Relaxed crystal structures

TiSeF8 (Immm), relaxed in r2SCAN+rVV10:
{"group": "Immm", "cell": {"a": 5.772, "b": 6.281, "c": 7.022}, "sites": [["Ti", "2a", 0, 0, 0], ["Se", "2d", 0.5, 0, 0.5], ["F", "4i", 0, 0, 0.2543], ["F", "4j", 0.5, 0, 0.2423], ["F", "8n", 0.2147, 0.2406, 0]]}

TiSeF8 (P21/c), relaxed in r2SCAN+rVV10:
{"group": "P2_1/c", "cell": {"a": 9.353, "b": 4.977, "c": 13.495, "beta": 119.24}, "sites": [["Ti", "4e", 0.1081, 0.8187, 0.2044], ["Se", "4e", 0.2885, 0.2563, 0.0586], ["F", "4e", 0.0366, 1.0233, 0.2982], ["F", "4e", 0.2178, 0.117, 0.1976], ["F", "4e", 0.1327, 0.6475, 0.0963], ["F", "4e", 0.2734, 0.6738, 0.3247], ["F", "4e", 0.9026, 0.9618, 0.0819], ["F", "4e", 0.3582, 0.3482, 0.9684], ["F", "4e", 0.3836, 0.9548, 0.0874], ["F", "4e", 0.4522, 0.4058, 0.1718]]}

TiSeF8 (P21/c), relaxed in r2SCAN+rVV10:
{"group": "P2_1/c", "cell": {"a": 7.81, "b": 7.567, "c": 11.103, "beta": 118.02}, "sites": [["Ti", "4e", 0.0059, 0.9181, 0.2628], ["Se", "4e", 0.3256, 0.1406, 0.1194], ["F", "4e", 0.9347, 0.1669, 0.2157], ["F", "4e", 0.1211, 0.9313, 0.1486], ["F", "4e", 0.8531, 0.8986, 0.3459], ["F", "4e", 0.2159, 0.9757, 0.4128], ["F", "4e", 0.7739, 0.858, 0.0986], ["F", "4e", 0.4354, 0.9536, 0.1076], ["F", "4e", 0.4991, 0.2761, 0.1202], ["F", "4e", 0.4428, 0.1306, 0.2938]]}

TiSeF8 (P21/c), relaxed in r2SCAN+rVV10:
{"group": "P2_1/c", "cell": {"a": 10.61, "b": 5.186, "c": 10.568, "beta": 106.15}, "sites": [["Ti", "4e", 0.1028, 0.8203, 0.1986], ["Se", "4e", 0.3027, 0.3418, 0.0583], ["F", "4e", 0.9946, 0.1345, 0.1964], ["F", "4e", 0.2092, 0.9635, 0.3542], ["F", "4e", 0.9769, 0.719, 0.0576], ["F", "4e", 0.1993, -0.0349, 0.0966], ["F", "4e", 0.2061, 0.5313, 0.2147], ["F", "4e", 0.4071, 0.231, 0.2009], ["F", "4e", 0.4017, 0.602, 0.0631], ["F", "4e", 0.3749, 0.1566, 0.9659]]}

TiSeF8 (Pna21), relaxed in r2SCAN+rVV10:
{"group": "Pna2_1", "cell": {"a": 13.991, "b": 7.912, "c": 5.091}, "sites": [["Ti", "4a", 0.0898, 0.9273, 0], ["Se", "4a", 0.3122, 0.8841, 0.4932], ["F", "4a", 0.9708, 0.9562, 0.1861], ["F", "4a", 0.1118, 0.1594, 0.108], ["F", "4a", 0.0546, 0.7379, 0.8484], ["F", "4a", 0.1432, 0.8351, 0.2876], ["F", "4a", 0.2086, 0.9461, 0.8399], ["F", "4a", 0.3946, 0.9718, 0.6914], ["F", "4a", 0.3834, 0.8735, 0.2228], ["F", "4a", 0.2722, 0.0808, 0.3981]]}

TiSeF8 (I-4), relaxed in r2SCAN+rVV10:
{"group": "I-4", "cell": {"a": 12.319, "c": 8.008}, "sites": [["Ti", "8g", 0.2192, 0.0242, 0.0079], ["Se", "8g", 0.2386, 0.146, 0.4532], ["F", "8g", 0.1819, 0.0695, 0.2358], ["F", "8g", 0.2307, 0.9786, 0.8001], ["F", "8g", 0.0926, 0.1104, 0.9475], ["F", "8g", 0.3184, 0.93, 0.0972], ["F", "8g", 0.3066, 0.1402, 0.9909], ["F", "8g", 0.2758, 0.1849, 0.6523], ["F", "8g", -0.0232, 0.2958, 0.5186], ["F", "8g", 0.1141, 0.1115, 0.5249]]}

TiSeF8 (P-421c), relaxed in r2SCAN+rVV10:
{"group": "P-42_1c", "cell": {"a": 12.259, "c": 7.791}, "sites": [["Ti", "8e", 0.2172, 0.0398, 0.0068], ["Se", "8e", 0.1197, 0.2503, 0.4414], ["F", "8e", 0.2009, 0.088, 0.221], ["F", "8e", 0.2168, 0.9803, 0.7734], ["F", "8e", 0.0823, 0.1149, 0.9411], ["F", "8e", 0.3289, 0.9478, 0.0606], ["F", "8e", 0.2927, 0.1544, 0.9315], ["F", "8e", 0.1781, 0.2687, 0.6417], ["F", "8e", 0.0054, 0.3144, 0.5058], ["F", "8e", 0.0797, 0.1251, 0.5046]]}

TiSeF8 (P-1), relaxed in r2SCAN+rVV10:
{"group": "P-1", "cell": {"a": 10.517, "b": 10.027, "c": 5.503, "alpha": 78.05, "beta": 87.64, "gamma": 91.23}, "sites": [["Ti", "2i", 0.0357, 0.25, 0.1153], ["Ti", "2i", 0.2571, 0.959, 0.0189], ["Se", "2i", 0.3446, 0.2091, 0.3945], ["Se", "2i", 0.7502, 0.3483, 0.364], ["F", "2i", 0.1422, 0.0929, 0.1383], ["F", "2i", 0.9027, 0.1346, -0.0043], ["F", "2i", -0.0402, 0.1811, 0.4191], ["F", "2i", 0.0815, 0.3126, 0.7956], ["F", "2i", 0.1673, 0.3354, 0.2378], ["F", "2i", 0.9124, 0.3873, 0.096], ["F", "2i", 0.3857, 0.0768, 0.0605], ["F", "2i", 0.3422, 0.8318, 0.8996], ["F", "2i", 0.2669, 0.8721, 0.3423], ["F", "2i", 0.2361, 0.064, 0.6956], ["F", "2i", 0.4356, 0.3282, 0.1878], ["F", "2i", 0.4747, 0.1285, 0.5189], ["F", "2i", 0.3383, 0.3113, 0.6032], ["F", "2i", 0.7016, 0.4861, 0.1591], ["F", "2i", 0.6205, 0.3625, 0.5574], ["F", "2i", 0.8439, 0.43, 0.5306]]}

TiSeF8 (P-1), relaxed in r2SCAN+rVV10:
{"group": "P-1", "cell": {"a": 6.241, "b": 6.796, "c": 9.631, "alpha": 90.47, "beta": 94.58, "gamma": 128.06}, "sites": [["Ti", "2i", 0.2555, 0.1253, 0.1149], ["Se", "2i", 0.6029, 0.8161, 0.3185], ["F", "2i", 1.0531, 0.1993, -0.0176], ["F", "2i", -0.0015, 0.065, 0.2424], ["F", "2i", 0.469, 0.1869, 0.983], ["F", "2i", 0.4804, 0.4451, 0.192], ["F", "2i", 0.3532, -0.0241, 0.2269], ["F", "2i", 0.3095, 0.6228, 0.3985], ["F", "2i", 0.7242, 0.0669, 0.4296], ["F", "2i", 0.7639, 0.7316, 0.4206]]}

TiSeF8 (P-1), relaxed in r2SCAN+rVV10:
{"group": "P-1", "cell": {"a": 11.249, "b": 4.943, "c": 6.057, "alpha": 72.14, "beta": 117.95, "gamma": 91.81}, "sites": [["Ti", "2i", 0.1249, 0.0205, -0.0572], ["Se", "2i", 0.315, 0.3089, 0.5235], ["F", "2i", 0.0578, 0.7915, 0.194], ["F", "2i", 0.1737, 0.265, 0.1723], ["F", "2i", 0.9367, 0.2024, 0.2525], ["F", "2i", 0.2875, 0.8075, 0.1799], ["F", "2i", 0.8269, 0.7118, 0.2693], ["F", "2i", 0.446, 0.3083, 0.826], ["F", "2i", 0.3164, 0.9492, 0.6474], ["F", "2i", 0.4278, 0.2679, 0.4201]]}

TiSeF8 (P-1), no spin, relaxed in r2SCAN+rVV10:
{"group": "P-1", "cell": {"a": 7.905, "b": 5.09, "c": 8.365, "alpha": 113.24, "beta": 91.51, "gamma": 64.57}, "sites": [["Ti", "2i", 0.2109, -0.3002, -0.0939], ["Se", "2i", 0.2731, 0.4085, 0.265], ["F", "2i", 0.1971, 0.7305, 0.1501], ["F", "2i", 0.0602, 0.1971, 0.0534], ["F", "2i", 0.8189, 0.2488, 0.2902], ["F", "2i", 0.4201, 0.764, -0.0604], ["F", "2i", 0.6963, 0.7198, 0.1802], ["F", "2i", 0.3222, 0.1925, 0.3899], ["F", "2i", 0.0498, 0.6539, 0.3807], ["F", "2i", 0.3717, 0.6352, 0.3942]]}

TiSeF8 (P21), relaxed in r2SCAN+rVV10:
{"group": "P2_1", "cell": {"a": 8.086, "b": 4.992, "c": 7.063, "beta": 98.09}, "sites": [["Ti", "2a", 0.9128, 0.819, 0.8116], ["Se", "2a", 0.3291, 0.8167, 0.6293], ["F", "2a", 0.9408, 0.1376, -0.0201], ["F", "2a", 0.798, 0.0245, 0.624], ["F", "2a", 0.9348, 0.5434, 0.6576], ["F", "2a", 0.7385, 0.7062, 0.9106], ["F", "2a", 0.132, 0.9564, 0.7422], ["F", "2a", 0.5155, 0.6732, 0.571], ["F", "2a", 0.4421, 0.9889, 0.8092], ["F", "2a", 0.3031, 0.5405, 0.76]]}

TiSeF8 (P21/c), no spin, relaxed in r2SCAN+rVV10:
{"group": "P2_1/c", "cell": {"a": 8.783, "b": 4.837, "c": 15.146, "beta": 117.42}, "sites": [["Ti", "4e", 0.0966, 0.6863, 0.1959], ["Se", "4e", 0.269, 0.2217, 0.0431], ["F", "4e", 0.9307, 0.8728, 0.2311], ["F", "4e", 0.067, -0.0374, 0.1084], ["F", "4e", 0.2403, 0.4852, 0.1635], ["F", "4e", 0.8948, 0.5256, 0.0841], ["F", "4e", 0.2633, 0.8382, 0.3014], ["F", "4e", 0.4084, 0.4785, 0.058], ["F", "4e", 0.3176, 1.0407, -0.037], ["F", "4e", 0.4187, 0.0408, 0.1429]]}

TiSeF8 (P41), relaxed in r2SCAN+rVV10:
{"group": "P4_1", "cell": {"a": 8.217, "c": 9.622}, "sites": [["Ti", "4a", 0.2316, 0.8911, 0], ["Se", "4a", 0.2419, 0.6536, 0.34], ["F", "4a", 0.1326, 0.0249, 0.1627], ["F", "4a", 0.4296, 0.9049, 0.1012], ["F", "4a", 0.3286, 0.7562, 0.8844], ["F", "4a", 0.2617, 0.0813, 0.9206], ["F", "4a", 0.1705, 0.723, 0.1318], ["F", "4a", 0.3019, 0.5968, 0.5054], ["F", "4a", 0.3255, 0.8414, 0.3642], ["F", "4a", 0.0581, 0.7251, 0.3859]]}

TiSeF8 (P212121), relaxed in r2SCAN+rVV10:
{"group": "P2_12_12_1", "cell": {"a": 12.853, "b": 8.748, "c": 4.98}, "sites": [["Ti", "4a", 0.3574, 0.9656, 0.8763], ["Se", "4a", 0.5898, 0.8998, 0.3628], ["F", "4a", 0.2256, 0.9492, 0.0795], ["F", "4a", 0.3593, 0.1688, 1.0208], ["F", "4a", 0.3444, 0.782, 0.7331], ["F", "4a", 0.4228, 0.8916, 0.1774], ["F", "4a", 0.4801, 1.0129, 0.7137], ["F", "4a", 0.7074, 0.9437, 0.4971], ["F", "4a", 0.6349, 0.8406, 0.0592], ["F", "4a", 0.5781, 0.0832, 0.2481]]}

TiSeF8 (P21/c), relaxed in r2SCAN:
{"group": "P2_1/c", "cell": {"a": 9.496, "b": 5.186, "c": 14.108, "beta": 119.48}, "sites": [["Ti", "4e", 0.103, 0.8109, 0.2045], ["Se", "4e", 0.2814, 0.2585, 0.065], ["F", "4e", 0.0311, 0.0256, 0.2888], ["F", "4e", 0.2072, 0.0953, 0.1918], ["F", "4e", 0.1328, 0.6336, 0.1056], ["F", "4e", 0.2691, 0.6905, 0.3236], ["F", "4e", 0.8982, 0.9292, 0.0823], ["F", "4e", 0.3526, 0.3807, 0.9849], ["F", "4e", 0.3758, 0.9715, 0.0843], ["F", "4e", 0.4414, 0.3866, 0.1794]]}

TiSeF8 (P21/c), relaxed in r2SCAN+rVV10:
{"group": "P2_1/c", "cell": {"a": 7.335, "b": 13.124, "c": 5.383, "beta": 90.98}, "sites": [["Ti", "4e", 0.2344, 0.1395, 0.3277], ["Se", "4e", 0.264, 0.6115, 0.4505], ["F", "4e", 0.0137, 0.6657, 0.201], ["F", "4e", 0.1058, 0.6215, 0.6757], ["F", "4e", 0.2139, 0.0588, 0.0463], ["F", "4e", 0.2104, 0.0374, 0.537], ["F", "4e", 0.2616, 0.2408, 0.5838], ["F", "4e", 0.3005, 0.7392, 0.4516], ["F", "4e", 0.436, 0.5921, 0.6625], ["F", "4e", 0.486, 0.1263, 0.3108]]}
